Relaxed point defects in Sc2Te5O13 (P-1)

Each is one defect in a periodic cell, named by the atoms that it adds and removes. Nearby atoms may have rearranged, and its site needn't be the most stable one. Unless it was free, the lattice is the bulk crystal's, which may come from another functional.

O in place of one Te atom (O79Sc12Te29, charge -3, atomic moments summing to 0.9 μB), loosely relaxed in r2SCAN+rVV10:
120
Lattice="-8.9409 -8.2019 -0.006 7.26 0.4772 10.3463 -10.852 8.2041 -0.0161" pbc="T T T"
O -9.621 1.436 0.132
O -16.168 1.478 0.112
Te -7.06 5.106 0.246
Te -9.432 -3.169 0.325
O -5.959 2.768 0.334
Te -13.646 5.029 0.26
O -12.07 2.697 0.503
O -7.784 -5.508 0.572
O -4.629 2.887 0.57
O -7.489 0.01 0.886
O -14.046 0.056 0.878
Te -10.019 7.128 0.931
Te -12.47 -1.173 0.975
Te -5.925 -1.114 0.965
O -0.738 0.106 1.042
O -5.376 -4.106 1.206
O -9.644 4.064 1.17
O -11.509 -3.642 1.353
O -4.913 0.257 1.806
O -18.003 0.224 1.898
O -11.485 0.174 1.867
Sc -9.293 0.442 1.963
Sc -15.859 0.494 1.979
Sc -2.725 0.511 1.959
O -10.167 -5.825 2.282
O -2.618 -1.656 2.293
O -14.423 2.317 2.264
O -7.844 2.273 2.283
O -6.923 6.566 2.332
O -9.249 -1.679 2.399
Sc -5.69 2.254 2.409
Sc -12.35 2.197 2.522
Sc -8.113 -6.018 2.566
O -13.099 -1.692 2.912
O -6.466 -1.731 2.92
O -6.045 -6.034 3.041
Te -11.368 -4.537 3.026
O -10.315 2.139 3.008
O -3.669 2.212 2.954
O -5.785 4.197 3.011
O -10.704 6.446 2.977
Te -4.754 -4.671 3.1
Te -9.009 3.506 3.073
O -12.367 4.138 3.11
O -8.08 -4.064 3.197
Te -1.51 -2.251 3.727
Te -5.796 5.959 3.715
Te -8.097 -2.267 3.77
O -15.142 0.13 3.988
O -8.545 0.131 3.988
O -1.987 0.129 3.981
O -12.714 1.339 4.422
O -6.088 1.432 4.399
O 0.468 1.349 4.487
O -4.177 -5.385 4.948
Te -11.361 -0.601 4.901
Te -4.737 -0.638 4.932
O -8.436 2.844 4.916
Te 1.847 -0.602 5.002
O -1.844 2.789 5.087
O -4.092 -2.363 5.389
O -10.608 -2.319 5.353
Te -14.31 1.099 5.433
Te -7.686 1.12 5.36
Te -1.173 1.074 5.422
O -8.231 5.869 5.367
O -12.986 -0.945 5.817
O 0.229 -0.99 5.878
O -6.389 -0.862 5.85
O -3.938 0.343 6.342
O -10.571 0.356 6.325
O 2.622 0.336 6.458
Te -11.12 2.756 6.513
Te -6.674 -5.438 6.599
Te -4.363 2.73 6.559
O -1.956 -5.974 7.119
O -6.807 -3.626 7.111
O -0.398 -3.681 7.157
Te -10.094 -3.028 7.216
O -4.395 4.523 7.17
Te -7.721 5.137 7.238
Te -3.533 -3.102 7.341
O -2.276 -1.687 7.35
O -8.825 -1.645 7.318
O -6.005 2.201 7.368
O 0.611 2.214 7.443
O -6.483 6.543 7.369
Sc -0.214 -1.79 7.801
Sc -6.774 -1.73 7.799
Sc -4.432 6.467 7.789
O -5.467 -5.943 7.92
O -3.24 2.136 7.964
O -10.071 2.174 8.009
O -2.363 6.376 8.02
O 1.817 -2.031 8.058
O -4.724 -1.837 8.073
Sc -9.893 0.07 8.347
Sc -3.234 -0.012 8.365
O -1.03 0.217 8.403
O 5.666 0.191 8.41
O -7.664 0.288 8.419
Sc 3.514 0.187 8.5
O -7.097 4.503 9.117
O -0.597 4.612 9.127
O -2.895 -3.635 9.154
Te -6.632 1.565 9.337
Te -0.043 1.562 9.259
O -5.067 0.433 9.374
O 1.545 0.454 9.416
O -11.673 0.386 9.509
Te -2.642 -6.653 9.57
O -7.125 -2.163 9.796
O -0.492 -2.218 9.807
O -4.732 5.951 9.815
Te -3.152 3.576 10.044
Te 1.083 -4.603 10.067
O 3.556 -1.12 10.153
O -9.584 -0.953 10.184
O -2.975 -1.008 10.23
O 4.476 1.427 10.286

Sc in place of one O atom (O77Sc13Te30, charge +1), loosely relaxed in r2SCAN+rVV10:
120
Lattice="-8.9409 -8.2019 -0.006 7.26 0.4772 10.3463 -10.852 8.2041 -0.0161" pbc="T T T"
O -16.234 1.464 0.129
Te -13.765 5.326 0.091
O -9.827 1.421 0.289
O -3.028 1.636 0.267
Te -7.07 5.099 0.339
Te -9.397 -3.113 0.363
O -7.865 -5.459 0.527
O -5.377 2.661 0.498
O -12.177 2.803 0.465
O -7.719 0.08 0.743
O -14.076 0.054 0.908
O -0.88 0.063 0.898
Te -6.425 -1.345 0.966
Te -12.524 -1.079 1.048
Te -10.178 7.142 0.987
O -5.448 -4.062 1.161
O -9.681 4.099 1.199
O -11.986 -3.933 1.321
O -5.094 0.247 1.82
O -18.121 0.244 1.888
Sc -15.907 0.482 1.931
O -11.557 0.233 1.976
Sc -9.352 0.445 2.038
Sc -2.604 0.57 2.099
O -14.456 2.312 2.236
O -10.189 -5.86 2.339
O -2.727 -1.542 2.329
O -7.844 2.273 2.303
O -6.943 6.527 2.346
O -9.1 -1.68 2.427
Sc -12.386 2.249 2.477
Sc -8.094 -5.967 2.564
Sc -5.775 2.175 2.629
O -13.106 -1.749 2.92
O -10.789 6.465 2.869
O -6.059 -5.993 3.001
O -12.514 4.207 3.015
Te -4.747 -4.63 3.058
O -10.357 2.203 3.063
O -3.712 2.19 3.095
Te -9.024 3.524 3.07
O -5.809 4.146 3.117
O -8.224 -4.102 3.267
Te -2.389 3.536 3.251
O -6.303 -2.151 3.72
Te -1.609 -2.242 3.684
Te -5.81 5.926 3.74
O -15.129 0.131 3.894
Te -8.155 -2.35 3.978
O -1.91 0.15 4.006
O -8.556 0.117 4.073
O -12.694 1.455 4.448
O 0.508 1.347 4.483
O -6.141 1.389 4.528
Te 1.766 -0.63 4.767
O -4.225 -5.358 4.926
Te -11.359 -0.588 4.92
Te -4.878 -0.769 4.954
O -8.521 2.824 4.99
O -1.837 2.811 5.027
Te -14.339 1.119 5.281
O -8.364 5.843 5.259
O -10.719 -2.318 5.43
O -4.088 -2.453 5.466
Te -7.76 1.103 5.47
Te -1.104 1.051 5.464
O -13.025 -0.884 5.771
O 0.191 -0.898 5.809
O -6.416 -0.839 6.053
O 2.715 0.359 6.081
O -3.945 0.233 6.349
O -10.604 0.39 6.363
Te -10.82 2.766 6.534
Te -4.313 2.623 6.569
Te -6.77 -5.469 6.652
O -6.389 6.278 7.049
O -4.114 4.438 7.116
Te -7.942 5.106 7.109
O 0.334 -3.632 7.152
O 0.4 2.327 7.18
Te -3.559 -3.133 7.295
Te -10.119 -3.039 7.287
O -2.165 -1.881 7.325
O -8.795 -1.68 7.325
O -6.68 -3.752 7.402
O -1.607 -5.742 7.529
O -5.987 2.284 7.453
Sc -4.351 6.347 7.653
Sc -0.139 -1.699 7.761
Sc 3.702 -0.185 7.802
Sc -6.771 -1.716 7.885
O 1.985 -1.614 7.888
O -9.656 2.131 7.867
O -3.208 2.042 7.973
O -4.684 -1.87 8.125
O -2.329 6.428 8.089
O 3.008 1.837 8.17
O -5.092 8.444 8.204
Sc -3.241 -0.058 8.347
O -1.051 0.135 8.306
Sc -9.766 0.028 8.356
O -7.585 0.227 8.482
O -7.306 4.728 9.075
Te -2.309 -6.609 9.227
Te -0.219 1.652 9.154
O -0.5 4.648 9.157
O -2.908 -3.647 9.257
Te -6.596 1.605 9.314
O -5.052 0.466 9.43
O -11.577 0.553 9.427
O -4.816 6.017 9.674
O -7.003 -2.316 9.947
O -0.44 -2.196 9.866
O 3.705 -0.653 9.853
Te 1.073 -4.619 10.066
Te -3.19 3.555 10.084
Te -5.421 -4.316 10.164
O -2.926 -0.999 10.242
O -9.482 -0.95 10.212
Sc 2.443 1.094 10.21

Sc in place of one O atom (O77Sc13Te30, charge +3), loosely relaxed in r2SCAN+rVV10:
120
Lattice="-8.9409 -8.2019 -0.006 7.26 0.4772 10.3463 -10.852 8.2041 -0.0161" pbc="T T T"
O -9.492 1.477 0.013
O -2.99 1.398 0.081
O -16.217 1.479 0.071
Te -13.641 5.05 0.229
Te -7.022 5.091 0.239
Te -9.258 -3.03 0.428
O -12.005 2.636 0.407
O -5.441 2.716 0.533
O -7.82 -5.419 0.555
Te -5.761 -1.033 0.81
O -14.012 0.02 0.909
O -0.873 0.005 0.896
O -7.37 0.17 0.856
O -5.351 -4.013 1.039
Te -10.108 7.1 0.989
Te -12.509 -1.166 1.07
O -11.922 -4.148 1.19
O -9.615 4.089 1.172
O -11.432 0.162 1.863
O -4.878 0.221 1.875
O -18.088 0.251 1.875
Sc -15.872 0.532 1.944
Sc -9.211 0.461 1.952
Sc -2.707 0.483 2.011
O -8.659 -1.725 2.179
O -14.432 2.276 2.156
O -2.644 -1.666 2.292
O -1.271 2.158 2.295
O -7.843 2.34 2.283
O -15.839 -1.593 2.363
Sc -12.352 2.179 2.447
Sc -8.121 -6.058 2.546
Sc -5.748 2.245 2.587
Te -4.712 -4.545 2.803
O -6.075 -5.838 2.914
O -10.322 2.102 2.927
O -12.262 4.152 2.922
O -10.741 6.536 2.938
O -13.071 -1.652 2.98
O -3.714 2.155 3.02
Te -9.085 3.515 3.078
Te -2.361 3.474 3.11
O -5.752 4.218 3.116
O -8.664 -4.198 3.299
O -6.311 -2.846 3.722
Te -1.53 -2.322 3.672
Te -5.801 5.97 3.757
Te -8.194 -2.482 3.878
O -8.546 0.105 3.918
O -15.29 0.356 4.013
O -2.074 0.045 4.078
O 0.42 1.284 4.482
O -6.218 1.606 4.502
O -12.846 1.657 4.477
Te 1.771 -0.694 4.926
Te -4.443 -0.583 4.971
Te -11.439 -0.48 4.959
O -1.915 2.75 4.994
O -8.678 2.772 4.991
O -4.411 -5.045 5.071
Te -7.797 1.11 5.34
O -8.267 5.829 5.343
O -10.708 -2.195 5.36
Te -14.458 1.325 5.397
Te -1.197 1.035 5.459
Sc -5.412 -3.172 5.642
O 0.151 -1.044 5.845
O -6.159 -1.107 5.851
O -13.071 -0.723 5.877
O 2.465 0.29 6.433
O -10.602 0.509 6.369
Te -6.932 -5.688 6.477
O -3.828 0.398 6.492
Te -11.123 2.769 6.582
Te -4.421 2.771 6.56
O -7.039 -3.679 6.716
O -4.544 4.587 7.102
Te -10.059 -2.971 7.202
Te -7.655 5.115 7.195
O -0.651 -3.61 7.327
O -8.781 -1.583 7.312
O -6.503 6.6 7.333
O -1.894 -6.009 7.382
Te -2.89 -3.245 7.38
O -6.041 2.189 7.393
O 0.402 2.193 7.369
O -2.216 -1.51 7.538
O -4.747 -2.597 7.558
Sc -6.738 -1.618 7.824
Sc -4.43 6.512 7.753
Sc -0.113 -1.606 7.867
O 3.168 2.189 7.946
O 1.849 -2.069 8.021
O -9.99 2.266 8.012
O -3.308 2.293 8.031
O -2.349 6.399 8.021
Sc 3.447 0.086 8.348
Sc -9.813 0.088 8.39
O -7.638 0.291 8.406
Sc -3.083 0.207 8.512
O -0.968 0.333 8.539
O 5.55 0.265 8.495
O -7.075 4.544 9.083
O -0.515 4.61 9.088
O -2.811 -3.647 9.225
O -5.107 0.231 9.256
Te -6.54 1.554 9.277
Te -2.411 -6.643 9.439
O -11.66 0.439 9.445
O 1.554 0.379 9.413
Te -0.056 1.7 9.448
O -7.036 -2.271 9.75
O -4.759 6.031 9.794
O -0.398 -2.161 9.882
Te 1.05 -4.621 9.967
Te -3.116 3.655 9.991
Te -5.469 -4.614 10.066
O -9.516 -0.974 10.17
O 3.484 -1.036 10.193
O -2.901 -0.965 10.284

Sc in place of one O atom (O77Sc13Te30, charge +5), loosely relaxed in r2SCAN+rVV10:
120
Lattice="-8.9409 -8.2019 -0.006 7.26 0.4772 10.3463 -10.852 8.2041 -0.0161" pbc="T T T"
O -10.074 -1.317 0.034
O -3.031 1.4 0.033
O -16.22 1.464 0.028
Te -13.653 5.047 0.251
O -11.993 2.661 0.377
Te -6.998 5.181 0.37
O -7.849 -5.473 0.508
Te -9.244 -2.958 0.5
O -5.484 2.675 0.542
Te -5.721 -1.045 0.809
O -0.809 0.093 0.891
O -7.349 0.219 0.856
O -13.984 0.055 0.952
Te -10.095 7.108 0.961
O -5.416 -4.037 1.062
Te -12.485 -1.154 1.063
O -9.585 4.069 1.158
O -12.009 -4.199 1.267
O -18.059 0.226 1.865
O -11.438 0.191 1.91
O -4.827 0.204 1.881
Sc -9.253 0.433 1.939
Sc -15.893 0.49 1.893
Sc -2.638 0.492 1.908
O -8.606 -1.694 2.181
O -14.428 2.333 2.153
O -15.798 -1.674 2.303
O -2.529 -1.617 2.299
O -1.29 2.203 2.331
O -7.86 2.31 2.309
Sc -12.356 2.142 2.416
Sc -8.121 -6.073 2.509
Sc -5.785 2.216 2.569
Te -4.781 -4.603 2.825
O -6.062 -5.968 2.889
O -10.331 2.098 2.942
O -12.218 4.131 2.861
O -10.662 6.539 2.891
O -13.065 -1.688 2.998
O -3.74 2.105 3.103
Te -9.097 3.506 3.075
Te -2.435 3.467 3.14
O -8.213 -4.165 3.216
O -5.745 4.163 3.152
Te -1.423 -2.378 3.643
Te -5.789 5.936 3.761
Te -8.27 -2.439 3.934
O -8.643 0.06 3.953
O -15.259 0.272 3.966
O -6.392 -2.225 4.149
O -2.236 0.137 4.191
O 0.354 1.283 4.458
O -6.193 1.376 4.454
O -12.848 1.62 4.472
Te -4.102 -0.29 4.734
Te -11.524 -0.46 4.933
O -4.413 -5.103 5.01
Te 1.774 -0.701 4.967
O -8.608 2.745 5.001
O -3.691 -2.1 5.087
O -1.869 2.839 5.064
Te -7.811 1.065 5.333
O -10.94 -2.221 5.427
Te -14.475 1.248 5.376
O -8.269 5.827 5.358
Sc -5.325 -3.217 5.62
Te -1.114 1.178 5.628
O 0.136 -1.009 5.874
O -13.153 -0.662 5.884
O -10.683 0.565 6.338
Te -6.956 -5.694 6.386
O -3.921 0.434 6.442
O 2.461 0.283 6.478
Te -11.165 2.74 6.535
O -7.119 -3.711 6.582
Te -4.48 2.846 6.599
O -8.836 -1.466 7.022
Te -10.098 -2.885 7.148
O 0.295 2.18 7.147
O -4.602 4.635 7.194
Te -7.642 5.118 7.222
O -0.882 -3.595 7.3
O -1.923 -6.032 7.354
O -6.077 2.171 7.384
O -6.554 6.649 7.429
Te -2.964 -3.21 7.453
O -5.07 -2.354 7.459
O -2.313 -1.476 7.594
Sc -4.46 6.57 7.804
Sc -0.169 -1.635 7.858
O 1.736 -2.234 8.003
O -9.995 2.296 7.95
O -3.341 2.323 8.033
O 3.035 2.27 7.952
Sc -7.044 -2.044 8.066
O -11.261 -1.749 8.101
Sc -9.802 0.119 8.371
O -7.588 0.138 8.43
Sc 3.478 0.198 8.394
O -0.96 0.329 8.537
O 5.569 0.308 8.52
Sc -3.098 0.246 8.558
O 0.099 4.959 8.881
O -7.106 4.547 9.126
O -2.981 -3.522 9.307
Te -6.572 1.488 9.282
Te -2.343 -6.577 9.394
O -5.024 0.322 9.395
O 1.561 0.384 9.42
O -11.629 0.5 9.406
Te -0.058 1.673 9.482
O -4.778 6.051 9.822
O -0.412 -2.177 9.893
Te 1.036 -4.622 9.957
Te -3.111 3.658 9.973
Te -5.517 -4.607 10.094
O -6.906 -2.126 10.142
O 3.461 -1.016 10.224
O -9.489 -0.896 10.228
O -2.211 1.95 10.323

Sc in place of one O atom (O77Sc13Te30, charge -1), loosely relaxed in r2SCAN+rVV10:
120
Lattice="-8.9409 -8.2019 -0.006 7.26 0.4772 10.3463 -10.852 8.2041 -0.0161" pbc="T T T"
Sc -4.821 0.471 0.079
O -16.237 1.446 0.105
Te -13.799 5.294 0.09
O -3.037 1.598 0.227
O -9.805 1.405 0.285
Te -7.161 5.103 0.32
O -5.586 2.448 0.412
Te -9.516 -3.103 0.531
O -12.158 2.788 0.474
O -7.855 -5.489 0.552
O -7.645 -0.063 0.778
Te -6.615 -1.798 0.908
O -14.092 0.037 0.884
O -0.9 0.128 0.861
Te -10.195 7.185 0.944
Te -12.523 -1.114 1.017
O -5.446 -4.086 1.104
O -9.667 4.077 1.18
O -11.071 -3.408 1.604
O -18.135 0.273 1.865
Sc -15.907 0.49 1.907
O -11.58 0.2 1.97
Sc -9.308 0.434 2.032
O -4.705 0.455 2.027
O -2.663 -1.513 2.248
Sc -2.645 0.735 2.162
O -14.432 2.319 2.196
O -7.825 2.194 2.298
O -6.999 6.579 2.343
O -10.142 -5.806 2.44
Sc -12.348 2.253 2.473
Sc -8.08 -5.941 2.592
O -9.222 -1.624 2.583
Sc -5.678 2.214 2.592
O -13.151 -1.852 2.853
O -10.783 6.495 2.854
O -6.037 -5.966 3.004
Te -4.701 -4.633 3.05
O -12.508 4.214 3.009
O -10.329 2.189 3.055
O -3.641 2.561 3.058
Te -8.952 3.488 3.068
O -6.05 4.174 3.088
O -8.296 -4.053 3.332
Te -11.129 -4.464 3.364
O -6.353 -1.95 3.501
Te -1.614 -2.206 3.639
Te -5.865 5.934 3.717
O -15.076 0.159 3.855
Te -8.138 -2.267 4.026
O -1.952 0.187 4.04
O -8.529 0.136 4.12
O -12.678 1.459 4.446
O 0.533 1.322 4.483
O -6.072 1.414 4.515
Te 1.794 -0.66 4.706
O -4.17 -5.339 4.871
Te -11.368 -0.576 4.903
Te -4.825 -0.801 4.982
O -8.469 2.83 4.967
O -1.782 2.78 5.162
O -8.306 5.806 5.18
Te -14.33 1.12 5.278
O -10.704 -2.285 5.432
Te -1.074 1.031 5.501
Te -7.672 1.128 5.474
O -4.192 -2.514 5.559
O 0.23 -0.972 5.729
O -13.042 -0.878 5.749
O -6.428 -0.841 6.011
O 2.781 0.312 5.995
O -3.938 0.204 6.383
O -10.649 0.386 6.362
Te -10.862 2.741 6.504
Te -4.267 2.62 6.57
Te -6.797 -5.501 6.68
O -6.376 6.265 7.025
O 0.337 -3.663 7.069
O -4.07 4.445 7.095
Te -7.918 5.095 7.06
O -6.903 -3.712 7.237
O 0.383 2.255 7.182
Te -10.143 -3.031 7.289
O -2.238 -1.988 7.44
O -8.848 -1.646 7.353
O -1.636 -5.709 7.514
Te -3.669 -3.219 7.474
O -5.945 2.306 7.463
Sc -0.163 -1.746 7.666
Sc -4.379 6.356 7.654
O 2 -1.623 7.777
Sc 3.623 -0.189 7.803
O -9.679 2.112 7.835
Sc -6.819 -1.739 7.863
O -3.168 2.03 7.971
O -2.367 6.437 8.08
O -4.754 -1.84 8.179
O 2.926 1.732 8.167
O -5.144 8.444 8.215
Sc -9.802 0.042 8.346
O -1.091 0.068 8.301
Sc -3.231 -0.091 8.367
O -7.587 0.24 8.464
O -7.326 4.706 9.042
Te -0.125 1.474 9.229
O -0.619 4.63 9.165
Te -2.4 -6.602 9.262
Te -6.597 1.6 9.324
O -3.111 -3.654 9.427
O -5.035 0.496 9.439
O -11.625 0.576 9.409
O -0.035 -2.201 9.617
O -4.85 6.007 9.663
O 3.645 -0.731 9.833
O -7.16 -2.281 9.873
Te 1.034 -4.65 10.014
Te -3.174 3.533 10.071
Te -5.558 -4.319 10.228
O -9.58 -0.938 10.209
O -2.911 -0.954 10.298

Sc in place of one O atom (O77Sc13Te30, charge -3), loosely relaxed in r2SCAN+rVV10:
120
Lattice="-8.9409 -8.2019 -0.006 7.26 0.4772 10.3463 -10.852 8.2041 -0.0161" pbc="T T T"
O -16.171 1.454 0.055
O -9.528 1.57 0.135
Te -9.38 -3.069 0.234
O -2.793 1.375 0.2
Te -13.556 4.847 0.166
O -7.829 -5.531 0.376
Te -6.978 5.119 0.356
O -12.05 2.738 0.493
O -5.57 2.803 0.655
O -0.735 0.127 0.944
O -12.049 -4.248 0.974
Te -12.5 -1.131 1.041
O -14.036 0.045 0.958
Te -10.087 7.08 0.951
O -5.497 -4.212 1.172
O -9.696 4.158 1.249
O -7.231 0.373 1.343
Te -5.186 -1.723 1.547
O -18.025 0.208 1.798
O -11.501 0.245 1.853
Sc -15.879 0.423 1.928
O -4.625 0.076 2.019
Sc -9.106 0.56 1.974
Sc -2.574 0.467 2.061
O -2.296 -1.681 2.236
O -10.206 -5.848 2.282
O -9.142 -1.647 2.259
O -14.408 2.414 2.263
O -6.853 6.49 2.339
Sc -8.135 -6.016 2.436
Sc -5.927 1.843 2.412
O -7.916 2.48 2.404
Sc -12.352 2.172 2.514
Te -2.63 3.569 2.818
O -8.039 -4.057 2.935
O -13.046 -1.767 2.913
O -3.795 2.111 2.927
O -6.063 -6.151 2.968
O -10.341 2.108 3.029
O -10.538 6.513 2.974
Te -4.859 -4.711 3.123
Te -9.184 3.582 3.194
O -12.109 4.126 3.176
O -5.722 4.073 3.156
O -6.413 -1.817 3.264
Te -8.167 -2.351 3.717
Te -1.351 -2.265 3.731
Te -5.762 5.817 3.765
O -15.13 0.154 3.925
O -2.012 0.122 4.045
O -8.634 0.091 4.057
O 0.432 1.33 4.308
O -12.726 1.387 4.458
O -6.206 1.384 4.477
O -4.148 -5.378 4.924
Te -11.373 -0.514 4.878
Te 1.955 -0.534 4.87
O -1.956 2.866 4.948
Te -4.771 -0.604 4.976
O -8.601 2.801 5.041
O -7.999 5.932 5.082
O -10.649 -2.246 5.332
Te -1.153 1.222 5.346
O -4.058 -2.346 5.376
Te -14.368 1.063 5.384
Te -7.797 1.064 5.444
O 0.403 -1.055 5.792
O -12.986 -0.867 5.826
O -6.378 -0.831 5.957
O -10.59 0.431 6.324
O 2.79 0.397 6.297
Te -6.582 -5.17 6.425
O -3.935 0.373 6.361
Te -11.079 2.743 6.54
Te -4.478 2.797 6.606
Te -7.485 4.885 6.817
O 0.546 2.364 6.899
Te -10.032 -2.91 7.146
O -0.372 -3.696 7.215
O -7.041 -3.455 7.155
Te -3.416 -3.059 7.225
O -4.238 4.558 7.224
O -1.85 -6.059 7.339
O -2.214 -1.602 7.281
O -8.816 -1.476 7.29
O -6.466 6.463 7.334
O -6.127 2.162 7.399
Sc -0.141 -1.751 7.656
Sc -4.428 6.509 7.766
Sc -6.739 -1.636 7.873
O -4.677 -1.92 8.031
O -11.263 -1.777 8.011
O -9.963 2.19 7.98
O -3.532 2.131 8.097
Sc 3.302 -0.197 8.323
Sc -3.264 0.012 8.342
Sc -9.826 0.068 8.381
O 1.514 -1.03 8.481
O 5.551 0.241 8.488
O -7.684 0.322 8.478
O -1.013 0.342 8.454
Te -0.58 2.317 8.579
O -7.037 4.389 9.047
O -2.781 -3.594 9.069
O -0.41 4.726 9.106
O -5.152 0.31 9.341
O 2.329 1.34 9.297
Te -6.595 1.599 9.319
Te -2.393 -6.625 9.37
O -11.672 0.411 9.39
O -0.49 -2.028 9.816
O -4.66 5.891 9.762
Te 1.105 -4.636 9.95
O -7.041 -2.101 9.916
Sc 0.595 0.166 9.903
Te 3.18 3.086 9.904
Te -3.132 3.679 10.066
O 3.657 -1.213 10.196
O -9.561 -0.966 10.245
O -2.958 -0.955 10.16

Sc in place of one O atom (O77Sc13Te30, charge +2, atomic moments summing to 0.7 μB), loosely relaxed in r2SCAN+rVV10:
120
Lattice="-8.9409 -8.2019 -0.006 7.26 0.4772 10.3463 -10.852 8.2041 -0.0161" pbc="T T T"
O -16.235 1.466 0.131
Te -13.769 5.3 0.121
Te -9.402 -3.149 0.301
O -9.805 1.437 0.289
O -2.985 1.666 0.305
Te -7.065 5.083 0.317
O -7.866 -5.472 0.543
O -5.354 2.649 0.509
O -12.174 2.814 0.474
O -7.785 -0.022 0.804
O -14.085 0.049 0.898
O -0.838 0.079 0.911
Te -12.527 -1.074 1.043
Te -10.151 7.138 0.987
Te -6.422 -1.33 1.107
O -5.463 -4.064 1.183
O -9.674 4.111 1.204
O -11.992 -3.921 1.333
O -5.245 0.212 1.791
O -18.105 0.238 1.9
Sc -15.906 0.473 1.928
O -11.57 0.251 1.965
Sc -9.411 0.458 2.059
Sc -2.465 0.604 2.125
O -14.461 2.317 2.234
O -2.712 -1.495 2.335
O -7.844 2.282 2.304
O -6.942 6.518 2.348
O -10.167 -5.814 2.382
O -9.205 -1.691 2.453
Sc -12.395 2.261 2.482
Sc -8.072 -5.948 2.585
Sc -5.787 2.216 2.636
O -13.104 -1.729 2.925
O -10.782 6.453 2.866
O -6.051 -6.017 3.018
O -12.557 4.223 2.997
Te -4.755 -4.645 3.072
O -3.707 2.149 3.089
O -10.365 2.225 3.064
Te -9.023 3.539 3.069
O -5.773 4.156 3.13
O -8.151 -4.069 3.288
O -6.437 -1.829 3.337
Te -2.426 3.536 3.29
Te -1.607 -2.236 3.685
Te -5.804 5.947 3.748
Te -8.19 -2.298 3.945
O -15.124 0.131 3.898
O -1.867 0.158 4.039
O -8.594 0.133 4.066
O -12.693 1.448 4.447
O -6.132 1.379 4.523
O 0.535 1.377 4.522
Te 1.774 -0.644 4.779
O -4.211 -5.358 4.926
Te -4.825 -0.672 4.944
Te -11.362 -0.598 4.917
O -8.502 2.822 4.99
O -1.837 2.81 5.048
Te -14.334 1.115 5.293
O -8.367 5.827 5.275
O -4.112 -2.414 5.408
O -10.682 -2.324 5.406
Te -7.763 1.099 5.456
Te -1.07 1.058 5.502
O -13.018 -0.896 5.785
O 0.194 -0.884 5.817
O -6.411 -0.912 5.948
O 2.73 0.339 6.092
O -3.952 0.269 6.357
O -10.592 0.374 6.353
Te -10.826 2.742 6.518
Te -4.298 2.659 6.588
Te -6.77 -5.494 6.679
O 0.295 -3.655 7.127
O -4.08 4.458 7.147
Te -7.942 5.088 7.123
O -6.388 6.25 7.066
Te -3.578 -3.117 7.238
Te -10.121 -3.05 7.281
O -2.187 -1.861 7.284
O -8.787 -1.701 7.317
O 0.416 2.288 7.263
O -6.662 -3.768 7.397
O -1.627 -5.786 7.492
O -5.974 2.306 7.461
Sc -0.158 -1.747 7.747
Sc -4.345 6.366 7.679
Sc -6.77 -1.72 7.845
Sc 3.686 -0.221 7.805
O 1.975 -1.639 7.901
O -9.663 2.122 7.859
O -3.185 2.047 7.977
O -4.693 -1.857 8.083
O -11.26 -1.774 8.076
O 3.009 1.808 8.204
O -5.117 8.429 8.229
Sc -9.762 0.019 8.343
O -1.048 0.111 8.336
Sc -3.24 -0.059 8.363
O -7.566 0.221 8.452
O -7.301 4.714 9.097
Te -2.295 -6.612 9.207
O -2.941 -3.672 9.21
Te -0.184 1.567 9.231
O -0.516 4.616 9.155
Te -6.6 1.602 9.31
O -11.572 0.539 9.412
O -5.045 0.476 9.434
O -4.83 6.035 9.701
O -0.469 -2.269 9.799
O -6.995 -2.347 9.918
O 3.633 -0.68 9.887
Te 1.066 -4.616 10.075
Te -3.191 3.568 10.089
Te -5.418 -4.28 10.159
O -9.468 -0.964 10.197
O -2.953 -1.031 10.214
Sc 2.556 1.115 10.219
